Relaxed structures: Fd-3m MgRh2O4(110) on F-43m InP(110)

1 cell of MgRh2O4(110) on 2 of InP(110), with [1-10] along [001]; the film is strained by −2.4% and −2.4% in the plane and +2.6% along its normal. The learned potential PET-MAD placed the film on the substrate, for up to three pairs of terminations. DFT then relaxed up to 6 Å on each side of the interface, with the rest of the substrate held and the rest of the film rigid, and the same atoms of each slab alone.

The interface (22 In, 16 Mg, 64 O, 22 P and 32 Rh atoms), relaxed in r2SCAN+rVV10:
156
Lattice="0 5.886 0 -8.3241 0 0 0 0 60.48" pbc="T T F"
P -6.245 4.235 6.989
P -2.083 4.235 6.989
In -4.165 5.468 7.65
In -0.003 5.468 7.65
In -6.24 2.93 9.209
In -2.079 2.93 9.209
P -8.322 1.466 9.309
P -4.16 1.466 9.309
P -6.242 4.383 11.343
P -2.08 4.383 11.343
In -8.322 5.865 11.403
In -4.16 5.865 11.403
P -4.162 1.472 13.449
P 0 1.472 13.449
In -6.243 2.943 13.449
In -2.081 2.943 13.449
In -4.162 0 15.53
In 0 0 15.53
P -6.243 4.415 15.53
P -2.081 4.415 15.53
P -4.162 1.472 17.611
P 0 1.472 17.611
In -6.243 2.943 17.611
In -2.081 2.943 17.611
In -4.162 0 19.692
In 0 0 19.692
P -6.243 4.415 19.692
P -2.081 4.415 19.692
P -4.162 1.472 21.773
P 0 1.472 21.773
In -6.243 2.943 21.773
In -2.081 2.943 21.773
P -6.234 4.58 23.71
In -0.165 5.803 23.767
In -4.049 0.023 23.883
P -2.139 4.248 24.074
In -6.168 2.897 25.541
P -0.052 1.671 25.602
P -4.239 1.387 26.047
In -2.173 2.835 26.499
In -7.925 0.007 27.363
P -6.275 4.034 27.775
In -4.591 0.069 28.346
P -1.953 5.757 28.375
O -2.21 2.909 28.691
O -6.571 0.924 28.806
Rh -7.352 2.766 29.227
O -4.096 1.3 30.128
Rh -2.07 1.437 30.059
Rh -2.055 4.346 30.069
O -0.034 4.237 30.236
O -4.081 4.581 30.217
O -0.141 1.528 30.441
Mg -5.081 2.94 30.387
Mg -7.289 5.867 30.412
O -2.087 5.846 31.534
Rh -4.109 0.016 31.73
O -2.015 2.874 31.748
Rh -0.01 2.948 31.83
O -6.134 0.029 31.962
O -6.258 2.982 31.988
Mg -1.104 0.037 33.284
O -4.176 1.356 33.332
O -8.251 4.327 33.343
O -4.167 4.602 33.337
Rh -6.206 1.503 33.363
O -8.253 1.63 33.371
Mg -3.066 2.971 33.366
Rh -6.205 4.454 33.363
O -6.16 0.04 34.768
O -6.251 2.983 34.769
Rh -4.126 0.039 34.9
Rh -8.286 2.978 34.902
O -2.091 0.041 35.031
O -1.997 2.98 35.033
Mg -7.212 0.039 36.446
O -4.076 1.374 36.447
Rh -2.044 1.51 36.448
O -0.012 1.641 36.449
Mg -5.198 2.978 36.447
O -0.008 4.32 36.447
Rh -2.044 4.454 36.446
O -4.08 4.582 36.446
O -2.089 0.04 37.863
O -1.998 2.983 37.861
Rh -4.124 0.035 37.996
Rh -8.288 2.982 37.994
O -6.159 0.037 38.127
O -6.253 2.984 38.125
Mg -1.036 0.035 39.541
O -4.17 1.377 39.541
Rh -6.206 1.511 39.54
O -8.242 1.64 39.54
Mg -3.05 2.982 39.54
O -8.238 4.317 39.541
Rh -6.206 4.453 39.542
O -4.174 4.584 39.543
O -6.16 0.04 40.955
O -6.251 2.983 40.956
Rh -4.126 0.039 41.087
Rh -8.286 2.978 41.089
O -2.091 0.041 41.218
O -1.997 2.98 41.221
Mg -7.212 0.039 42.634
O -4.076 1.374 42.635
Rh -2.044 1.51 42.636
O -0.012 1.641 42.636
Mg -5.198 2.978 42.635
O -0.008 4.32 42.634
Rh -2.044 4.454 42.634
O -4.08 4.582 42.634
O -1.998 2.983 44.049
O -2.089 0.04 44.05
Rh -4.124 0.035 44.183
Rh -8.288 2.982 44.181
O -6.159 0.037 44.315
O -6.253 2.984 44.312
Mg -1.036 0.035 45.729
O -4.17 1.377 45.728
Rh -6.206 1.511 45.727
O -8.242 1.64 45.727
Mg -3.05 2.982 45.728
O -8.238 4.317 45.729
Rh -6.206 4.453 45.729
O -4.174 4.584 45.73
O -6.16 0.04 47.143
O -6.251 2.983 47.144
Rh -4.126 0.039 47.275
Rh -8.286 2.978 47.277
O -2.091 0.041 47.406
O -1.997 2.98 47.408
Mg -7.226 0.037 48.841
O -4.079 1.368 48.84
Rh -2.036 1.502 48.821
O -0.015 1.626 48.794
Mg -5.205 2.982 48.812
O -0.017 4.332 48.792
Rh -2.039 4.461 48.82
O -4.081 4.598 48.843
O -2.08 0.039 50.246
O -1.997 2.983 50.217
Rh -4.114 0.042 50.376
Rh -8.288 2.981 50.358
O -6.114 0.044 50.486
O -6.27 2.985 50.456
O -8.181 1.618 51.777
Mg -3.031 2.988 51.826
O -8.172 4.344 51.774
Rh -6.232 1.564 51.916
Rh -6.226 4.407 51.912
O -4.163 4.562 51.948
Mg -0.926 0.034 51.985
O -4.163 1.408 51.957
O -6.06 0.045 53.205
Rh -3.956 0.034 53.358
O -2.115 5.878 53.502

The strained slab of Fd-3m MgRh2O4(110) alone (16 Mg, 64 O and 32 Rh atoms), relaxed in r2SCAN+rVV10:
112
Lattice="0 5.886 0 -8.3241 0 0 0 0 38.4" pbc="T T F"
Rh -8.089 2.754 6.933
O -1.837 3.001 6.919
O -6.388 1.804 7.005
Mg -7.046 0.226 8.149
O -8.247 4.375 8.146
Mg -5.19 2.844 8.198
Rh -2.077 4.469 8.225
Rh -2.104 1.492 8.313
O -4.013 1.335 8.375
O -0.113 1.609 8.444
O -4.063 4.47 8.369
O -2.163 0.015 9.696
O -1.952 3.063 9.675
Rh -8.288 3.052 9.821
Rh -4.168 5.877 9.765
O -6.191 0.054 9.923
O -6.27 3.017 9.935
Mg -1.059 0.079 11.341
O -4.191 1.379 11.318
Rh -6.223 1.538 11.331
O -8.267 1.702 11.332
Mg -3.091 2.997 11.338
Rh -6.218 4.482 11.347
O -8.245 4.381 11.364
O -4.197 4.591 11.378
O -6.177 0.072 12.756
O -6.268 3.015 12.758
Rh -4.143 0.071 12.888
Rh -8.303 3.01 12.89
O -2.108 0.073 13.019
O -2.014 3.012 13.022
Mg -7.229 0.072 14.435
O -4.093 1.407 14.436
Rh -2.061 1.542 14.437
O -0.029 1.674 14.437
Mg -5.215 3.01 14.436
O -0.025 4.353 14.435
Rh -2.061 4.486 14.434
O -4.096 4.615 14.434
O -2.015 3.015 15.85
O -2.106 0.072 15.851
Rh -4.141 0.068 15.984
Rh -8.305 3.014 15.982
O -6.176 0.069 16.115
O -6.27 3.016 16.113
Mg -1.053 0.067 17.53
O -4.187 1.41 17.529
Rh -6.223 1.543 17.528
O -8.258 1.672 17.528
Mg -3.067 3.015 17.529
O -8.255 4.35 17.53
Rh -6.223 4.485 17.53
O -4.191 4.617 17.531
O -6.177 0.072 18.944
O -6.268 3.015 18.945
Rh -4.143 0.071 19.076
Rh -8.303 3.01 19.078
O -2.108 0.073 19.207
O -2.014 3.012 19.209
Mg -7.229 0.072 20.622
O -4.093 1.407 20.624
Rh -2.061 1.542 20.624
O -0.029 1.674 20.625
Mg -5.215 3.01 20.624
O -0.025 4.353 20.623
Rh -2.061 4.486 20.622
O -4.096 4.615 20.622
O -2.106 0.072 22.039
O -2.015 3.015 22.038
Rh -4.141 0.068 22.172
Rh -8.305 3.014 22.17
O -6.176 0.069 22.303
O -6.27 3.016 22.301
Mg -1.053 0.067 23.717
O -4.187 1.41 23.717
Rh -6.223 1.543 23.716
O -8.258 1.672 23.716
Mg -3.067 3.015 23.716
O -8.255 4.35 23.717
Rh -6.223 4.485 23.718
O -4.191 4.617 23.719
O -6.177 0.072 25.131
O -6.268 3.015 25.133
Rh -4.143 0.071 25.263
Rh -8.303 3.01 25.265
O -2.108 0.073 25.395
O -2.014 3.012 25.397
Mg -7.243 0.069 26.829
O -4.096 1.401 26.829
Rh -2.053 1.534 26.81
O -0.032 1.659 26.783
Mg -5.222 3.014 26.801
O -0.034 4.364 26.78
Rh -2.055 4.493 26.808
O -4.098 4.631 26.831
O -2.097 0.072 28.234
O -2.014 3.015 28.205
Rh -8.305 3.013 28.347
Rh -4.13 0.074 28.364
O -6.287 3.017 28.445
O -6.13 0.076 28.474
O -8.198 1.65 29.765
Mg -3.048 3.02 29.814
O -8.189 4.377 29.762
O -4.18 1.44 29.946
Rh -6.249 1.596 29.904
Rh -6.243 4.439 29.901
O -4.18 4.594 29.937
Mg -0.943 0.066 29.974
O -6.077 0.078 31.194
Rh -3.973 0.067 31.347
O -2.132 0.024 31.49

The interface (22 In, 16 Mg, 64 O, 22 P and 32 Rh atoms), relaxed in r2SCAN+rVV10:
156
Lattice="0 5.886 0 -8.3241 0 0 0 0 60.48" pbc="T T F"
P -6.245 4.235 6.939
P -2.083 4.235 6.939
In -4.165 5.468 7.6
In -0.003 5.468 7.6
In -6.24 2.93 9.159
In -2.079 2.93 9.159
P -8.322 1.466 9.259
P -4.16 1.466 9.259
P -6.242 4.383 11.293
P -2.08 4.383 11.293
In -8.322 5.865 11.353
In -4.16 5.865 11.353
P -4.162 1.472 13.399
P 0 1.472 13.399
In -6.243 2.943 13.399
In -2.081 2.943 13.399
In -4.162 0 15.48
In 0 0 15.48
P -6.243 4.415 15.48
P -2.081 4.415 15.48
P -4.162 1.472 17.561
P 0 1.472 17.561
In -6.243 2.943 17.561
In -2.081 2.943 17.561
In -4.162 0 19.642
In 0 0 19.642
P -6.243 4.415 19.642
P -2.081 4.415 19.642
P -4.162 1.472 21.723
P 0 1.472 21.723
In -6.243 2.943 21.723
In -2.081 2.943 21.723
In -8.269 5.748 23.675
P -6.169 4.377 23.846
P -2.13 4.476 23.77
In -4.197 0.094 23.901
P -8.262 1.513 25.531
In -2.022 2.918 25.753
P -4.155 1.591 26.062
In -6.272 3.051 26.059
In -0.085 0.542 27.837
P -1.031 4.003 27.876
P -6.106 4.804 28.052
In -4.227 0.778 28.52
Rh -7.494 3.087 28.694
O -2.089 0.926 29
O -2.203 3.922 29.004
O -4.228 2.228 30.284
Rh -2.152 2.409 30.366
Mg -5.239 3.891 30.438
Rh -2.132 5.368 30.418
O -4.174 5.51 30.426
O -0.153 2.505 30.463
O -0.167 5.263 30.497
Mg -7.402 0.907 30.636
O -2.174 0.968 31.794
O -2.102 3.875 31.818
Rh -4.205 0.967 31.913
Rh -0.056 3.892 31.934
O -6.208 0.966 32.114
O -6.34 3.901 32.088
Mg -1.122 0.955 33.496
O -4.242 2.299 33.496
Rh -6.276 2.437 33.508
O -8.311 2.547 33.513
Mg -3.13 3.907 33.503
O -8.315 5.23 33.49
Rh -6.275 5.373 33.504
O -4.235 5.532 33.487
O -6.233 0.963 34.913
O -6.324 3.907 34.914
Rh -4.199 0.962 35.045
Rh -0.035 3.902 35.047
O -2.164 0.964 35.176
O -2.071 3.903 35.178
Mg -7.286 0.963 36.591
O -4.15 2.298 36.592
Rh -2.117 2.433 36.593
O -0.085 2.565 36.594
Mg -5.271 3.902 36.593
O -0.081 5.244 36.592
Rh -2.117 5.377 36.591
O -4.153 5.506 36.591
O -2.162 0.964 38.008
O -2.071 3.906 38.006
Rh -4.197 0.959 38.141
Rh -0.037 3.905 38.138
O -6.233 0.96 38.272
O -6.326 3.907 38.27
Mg -1.109 0.959 39.686
O -4.243 2.301 39.686
Rh -6.279 2.434 39.685
O -8.315 2.563 39.685
Mg -3.123 3.906 39.685
O -8.312 5.241 39.686
Rh -6.279 5.376 39.687
O -4.247 5.508 39.688
O -6.233 0.963 41.1
O -6.324 3.907 41.102
Rh -4.199 0.962 41.232
Rh -0.035 3.902 41.234
O -2.164 0.964 41.363
O -2.071 3.903 41.366
Mg -7.286 0.963 42.779
O -4.15 2.298 42.78
Rh -2.117 2.433 42.781
O -0.085 2.565 42.781
Mg -5.271 3.902 42.78
O -0.081 5.244 42.779
Rh -2.117 5.377 42.779
O -4.153 5.506 42.779
O -2.162 0.964 44.195
O -2.071 3.906 44.194
Rh -4.197 0.959 44.328
Rh -0.037 3.905 44.326
O -6.233 0.96 44.459
O -6.326 3.907 44.457
Mg -1.109 0.959 45.874
O -4.243 2.301 45.873
Rh -6.279 2.434 45.872
O -8.315 2.563 45.872
Mg -3.123 3.906 45.873
O -8.312 5.241 45.874
Rh -6.279 5.376 45.874
O -4.247 5.508 45.875
O -6.233 0.963 47.288
O -6.324 3.907 47.289
Rh -4.199 0.962 47.42
Rh -0.035 3.902 47.422
O -2.164 0.964 47.551
O -2.071 3.903 47.553
Mg -7.266 0.961 48.997
O -4.159 2.299 48.979
Rh -2.108 2.432 48.957
O -0.079 2.557 48.959
Mg -5.311 3.905 48.978
O -0.081 5.251 48.953
Rh -2.111 5.379 48.955
O -4.16 5.511 48.98
O -2.159 0.962 50.359
O -2.045 3.907 50.362
Rh -4.203 0.963 50.517
Rh -0.002 3.908 50.528
O -6.223 0.964 50.66
O -6.304 3.908 50.666
Mg -0.942 0.966 51.893
Mg -3.199 3.911 51.883
O -8.238 2.542 51.964
O -8.237 5.277 51.963
O -4.19 2.284 52.086
O -4.186 5.536 52.092
Rh -6.274 2.452 52.159
Rh -6.271 5.363 52.161
O -6.088 3.908 53.371
O -6.124 0.966 53.469
Rh -4.015 0.973 53.552

The strained slab of Fd-3m MgRh2O4(110) alone (16 Mg, 64 O and 32 Rh atoms), relaxed in r2SCAN+rVV10:
112
Lattice="0 5.886 0 -8.3241 0 0 0 0 38.4" pbc="T T F"
Rh -0.144 3.922 6.691
O -2.033 3.923 6.981
O -1.881 0.98 7.096
Rh -2.11 2.436 8.303
Rh -2.11 5.41 8.303
O -0.015 2.622 8.375
O -0.016 5.224 8.374
O -4.069 2.313 8.47
O -4.069 5.533 8.472
Mg -7.447 0.98 8.651
Mg -4.937 3.923 8.831
O -2.11 0.98 9.778
O -2.088 3.923 9.799
Rh -4.154 0.981 9.926
Rh -0.048 3.923 9.931
O -6.189 0.982 10.104
O -6.349 3.925 10.116
Mg -1.133 0.98 11.499
O -4.236 2.334 11.509
Rh -6.272 2.453 11.52
O -8.319 2.588 11.498
Mg -3.076 3.925 11.509
O -8.32 5.258 11.499
Rh -6.273 5.397 11.52
O -4.237 5.515 11.508
O -6.225 0.982 12.923
O -6.316 3.926 12.924
Rh -4.191 0.981 13.055
Rh -0.027 3.921 13.057
O -2.156 0.984 13.186
O -2.062 3.923 13.188
Mg -7.277 0.982 14.601
O -4.141 2.317 14.603
Rh -2.109 2.452 14.603
O -0.077 2.584 14.604
Mg -5.263 3.921 14.603
O -0.073 5.263 14.602
Rh -2.109 5.397 14.601
O -4.145 5.525 14.601
O -2.154 0.983 16.018
O -2.063 3.925 16.017
Rh -0.029 3.924 16.149
Rh -4.189 0.978 16.151
O -6.224 0.98 16.282
O -6.318 3.927 16.28
Mg -1.101 0.978 17.697
O -4.235 2.32 17.696
Rh -6.271 2.454 17.695
O -8.307 2.582 17.695
Mg -3.115 3.925 17.695
O -8.303 5.26 17.697
Rh -6.271 5.396 17.697
O -4.239 5.527 17.698
O -6.225 0.982 19.11
O -6.316 3.926 19.112
Rh -4.191 0.981 19.242
Rh -0.027 3.921 19.244
O -2.156 0.984 19.374
O -2.062 3.923 19.376
Mg -7.277 0.982 20.789
O -4.141 2.317 20.79
Rh -2.109 2.452 20.791
O -0.077 2.584 20.792
Mg -5.263 3.921 20.79
O -0.073 5.263 20.79
Rh -2.109 5.397 20.789
O -4.145 5.525 20.789
O -2.154 0.983 22.206
O -2.063 3.925 22.204
Rh -4.189 0.978 22.338
Rh -0.029 3.924 22.336
O -6.224 0.98 22.47
O -6.318 3.927 22.467
Mg -1.101 0.978 23.884
O -4.235 2.32 23.883
Rh -6.271 2.454 23.883
O -8.307 2.582 23.883
Mg -3.115 3.925 23.883
O -8.303 5.26 23.884
Rh -6.271 5.396 23.885
O -4.239 5.527 23.885
O -6.225 0.982 25.298
O -6.316 3.926 25.299
Rh -4.191 0.981 25.43
Rh -0.027 3.921 25.432
O -2.156 0.984 25.561
O -2.062 3.923 25.564
Mg -7.257 0.981 27.008
O -4.151 2.318 26.989
Rh -2.1 2.451 26.967
O -0.07 2.576 26.969
Mg -5.303 3.924 26.988
O -0.073 5.271 26.964
Rh -2.103 5.398 26.965
O -4.152 5.531 26.99
O -2.151 0.982 28.369
O -2.037 3.926 28.372
Rh -4.195 0.982 28.528
Rh -8.318 3.927 28.538
O -6.215 0.984 28.67
O -6.295 3.927 28.676
Mg -0.934 0.986 29.903
Mg -3.19 3.93 29.894
O -8.23 2.561 29.974
O -8.228 5.296 29.974
O -4.181 2.304 30.096
O -4.178 5.555 30.102
Rh -6.266 2.471 30.169
Rh -6.263 5.382 30.171
O -6.08 3.927 31.381
O -6.116 0.985 31.479
Rh -4.007 0.992 31.562

The interface (22 In, 16 Mg, 64 O, 22 P and 32 Rh atoms), relaxed in r2SCAN+rVV10:
156
Lattice="0 5.886 0 -8.3241 0 0 0 0 60.48" pbc="T T F"
P -6.245 4.235 6.961
P -2.083 4.235 6.961
In -4.165 5.468 7.622
In -0.003 5.468 7.622
In -6.24 2.93 9.181
In -2.079 2.93 9.181
P -8.322 1.466 9.281
P -4.16 1.466 9.281
P -6.242 4.383 11.315
P -2.08 4.383 11.315
In -8.322 5.865 11.375
In -4.16 5.865 11.375
P -4.162 1.472 13.421
P 0 1.472 13.421
In -6.243 2.943 13.421
In -2.081 2.943 13.421
In -4.162 0 15.502
In 0 0 15.502
P -6.243 4.415 15.502
P -2.081 4.415 15.502
P -4.162 1.472 17.583
P 0 1.472 17.583
In -6.243 2.943 17.583
In -2.081 2.943 17.583
In -4.162 0 19.664
In 0 0 19.664
P -6.243 4.415 19.664
P -2.081 4.415 19.664
P -4.162 1.472 21.745
P 0 1.472 21.745
In -6.243 2.943 21.745
In -2.081 2.943 21.745
P -6.231 4.416 23.812
P -2.087 4.438 23.8
In 0.001 5.881 23.833
In -4.159 0.017 23.852
In -6.271 2.887 25.849
P -0.033 1.412 25.941
In -2.019 2.978 25.852
P -4.107 1.481 25.983
P -6.931 4.193 27.953
P -2.124 4.133 28.144
In -0.384 0.148 28.238
In -3.733 0.275 28.277
O -5.562 4.788 28.723
O -5.613 1.543 28.86
Mg -4.527 3.149 28.925
Rh -7.449 2.388 29.124
Rh -1.702 2.956 30.054
O -7.908 0.46 30.221
Rh -5.876 0.194 30.363
O -3.857 0.165 30.511
O -3.641 3.066 30.587
O -8.236 3.345 30.552
Mg -0.63 0.167 31.88
O -5.828 1.481 31.915
Rh -3.764 1.617 31.941
O -1.751 1.793 31.916
Rh -3.775 4.569 31.938
O -5.857 4.707 31.893
Mg -6.955 3.095 32.009
O -1.804 4.515 32.062
O -3.863 0.141 33.342
O -3.745 3.097 33.34
Rh -5.885 0.143 33.471
Rh -1.703 3.106 33.459
O -7.911 0.146 33.603
O -8.008 3.09 33.638
Mg -2.787 0.141 35.024
O -5.921 1.483 35.023
Rh -7.956 1.616 35.023
O -1.668 1.745 35.023
Mg -4.801 3.088 35.023
O -1.665 4.423 35.024
Rh -7.956 4.558 35.025
O -5.925 4.69 35.026
O -7.911 0.145 36.438
O -8.002 3.089 36.44
Rh -5.877 0.144 36.57
Rh -1.712 3.084 36.572
O -3.842 0.146 36.701
O -3.748 3.085 36.704
Mg -0.639 0.145 38.117
O -5.827 1.48 38.118
Rh -3.795 1.615 38.119
O -1.763 1.747 38.119
Mg -6.949 3.084 38.118
O -1.759 4.426 38.117
Rh -3.795 4.559 38.117
O -5.83 4.688 38.117
O -3.84 0.146 39.533
O -3.749 3.088 39.532
Rh -5.875 0.141 39.666
Rh -1.715 3.087 39.664
O -7.91 0.142 39.798
O -8.004 3.089 39.795
Mg -2.787 0.141 41.212
O -5.921 1.483 41.211
Rh -7.956 1.616 41.21
O -1.668 1.745 41.21
Mg -4.801 3.088 41.211
O -1.665 4.423 41.212
Rh -7.956 4.558 41.212
O -5.925 4.69 41.213
O -7.911 0.145 42.626
O -8.002 3.089 42.627
Rh -5.877 0.144 42.758
Rh -1.712 3.084 42.76
O -3.842 0.146 42.889
O -3.748 3.085 42.891
Mg -0.639 0.145 44.304
O -5.827 1.48 44.306
Rh -3.795 1.615 44.306
O -1.763 1.747 44.307
Mg -6.949 3.084 44.306
O -1.759 4.426 44.305
Rh -3.795 4.559 44.304
O -5.83 4.688 44.304
O -3.84 0.146 45.721
O -3.749 3.088 45.72
Rh -5.875 0.141 45.854
Rh -1.715 3.087 45.852
O -7.91 0.142 45.985
O -8.004 3.089 45.983
Mg -2.787 0.141 47.4
O -5.921 1.483 47.399
Rh -7.956 1.616 47.398
O -1.668 1.745 47.398
Mg -4.801 3.088 47.398
O -1.665 4.423 47.399
Rh -7.956 4.558 47.4
O -5.925 4.69 47.401
O -7.915 0.148 48.786
O -7.998 3.091 48.814
Rh -5.877 0.164 48.938
O -3.854 0.147 49.041
Rh -1.713 3.083 48.966
O -3.735 3.089 49.067
Mg -0.736 0.142 50.371
O -5.812 1.592 50.372
Rh -3.811 1.629 50.493
O -1.788 1.749 50.519
Mg -6.975 3.133 50.534
O -1.79 4.405 50.519
Rh -3.814 4.554 50.5
O -5.84 4.749 50.503
O -3.705 3.083 51.843
O -3.966 0.136 51.887
O -7.93 0.314 51.943
Rh -6.033 0.17 51.979
Rh -1.693 3.033 52.148
O -8.032 3.245 52.165
Rh -7.96 4.836 53.212
Mg -2.619 0.112 53.259
O -1.758 1.733 53.484
O -1.586 4.439 53.547

The strained slab of Fd-3m MgRh2O4(110) alone (16 Mg, 64 O and 32 Rh atoms), relaxed in r2SCAN+rVV10:
112
Lattice="0 5.886 0 -8.3241 0 0 0 0 38.4" pbc="T T F"
O -5.787 1.625 6.883
Mg -4.614 3.161 7.027
O -6.03 4.466 7.085
Rh -7.167 2.848 7.539
Rh -5.92 0.205 8.28
O -7.761 1.052 8.299
O -3.896 0.087 8.579
O -3.525 3.067 8.555
Rh -1.436 3.269 8.604
O -8.1 4.09 8.718
Mg -0.442 0.13 9.745
O -5.716 1.495 9.937
Rh -3.722 1.586 9.929
O -1.701 1.775 9.928
O -5.82 4.764 9.924
Rh -3.807 4.565 9.951
Mg -6.854 3.118 10.075
O -1.834 4.55 10.091
O -3.86 0.14 11.37
O -3.723 3.065 11.385
Rh -5.874 0.168 11.481
Rh -1.709 3.099 11.517
O -7.913 0.157 11.61
O -7.997 3.093 11.655
Mg -2.782 0.15 13.044
O -5.917 1.492 13.043
Rh -7.952 1.626 13.042
O -1.664 1.755 13.042
Mg -4.797 3.098 13.042
O -1.661 4.433 13.044
Rh -7.952 4.568 13.044
O -5.92 4.699 13.045
O -7.907 0.155 14.457
O -7.998 3.098 14.459
Rh -5.873 0.154 14.59
Rh -1.708 3.093 14.592
O -3.837 0.156 14.721
O -3.744 3.095 14.723
Mg -0.635 0.154 16.136
O -5.823 1.49 16.137
Rh -3.79 1.625 16.138
O -1.758 1.756 16.139
Mg -6.944 3.093 16.137
O -1.755 4.435 16.137
Rh -3.79 4.569 16.136
O -5.826 4.698 16.136
O -3.836 0.155 17.553
O -3.745 3.098 17.551
Rh -5.87 0.15 17.685
Rh -1.711 3.097 17.683
O -7.906 0.152 17.817
O -8 3.099 17.814
Mg -2.782 0.15 19.231
O -5.917 1.492 19.23
Rh -7.952 1.626 19.23
O -1.664 1.755 19.23
Mg -4.797 3.098 19.23
O -1.661 4.433 19.231
Rh -7.952 4.568 19.232
O -5.92 4.699 19.233
O -7.907 0.155 20.645
O -7.998 3.098 20.646
Rh -5.873 0.154 20.777
Rh -1.708 3.093 20.779
O -3.837 0.156 20.908
O -3.744 3.095 20.911
Mg -0.635 0.154 22.324
O -5.823 1.49 22.325
Rh -3.79 1.625 22.326
O -1.758 1.756 22.326
Mg -6.944 3.093 22.325
O -1.755 4.435 22.324
Rh -3.79 4.569 22.323
O -5.826 4.698 22.323
O -3.836 0.155 23.74
O -3.745 3.098 23.739
Rh -5.87 0.15 23.873
Rh -1.711 3.097 23.871
O -7.906 0.152 24.004
O -8 3.099 24.002
Mg -2.782 0.15 25.419
O -5.917 1.492 25.418
Rh -7.952 1.626 25.417
O -1.664 1.755 25.417
Mg -4.797 3.098 25.418
O -1.661 4.433 25.419
Rh -7.952 4.568 25.419
O -5.92 4.699 25.42
O -7.911 0.158 26.805
O -7.994 3.101 26.833
Rh -5.873 0.173 26.957
Rh -1.709 3.093 26.985
O -3.85 0.157 27.06
O -3.73 3.099 27.086
Mg -0.732 0.152 28.39
O -5.808 1.602 28.391
Rh -3.807 1.639 28.512
O -1.783 1.759 28.538
O -1.786 4.415 28.539
Rh -3.81 4.563 28.519
O -5.836 4.759 28.522
Mg -6.971 3.143 28.554
O -3.962 0.146 29.906
O -3.701 3.092 29.863
Rh -6.029 0.18 29.998
O -7.926 0.324 29.962
Rh -1.689 3.042 30.167
O -8.027 3.255 30.184
Rh -7.956 4.846 31.232
Mg -2.615 0.122 31.278
O -1.754 1.743 31.503
O -1.582 4.448 31.567
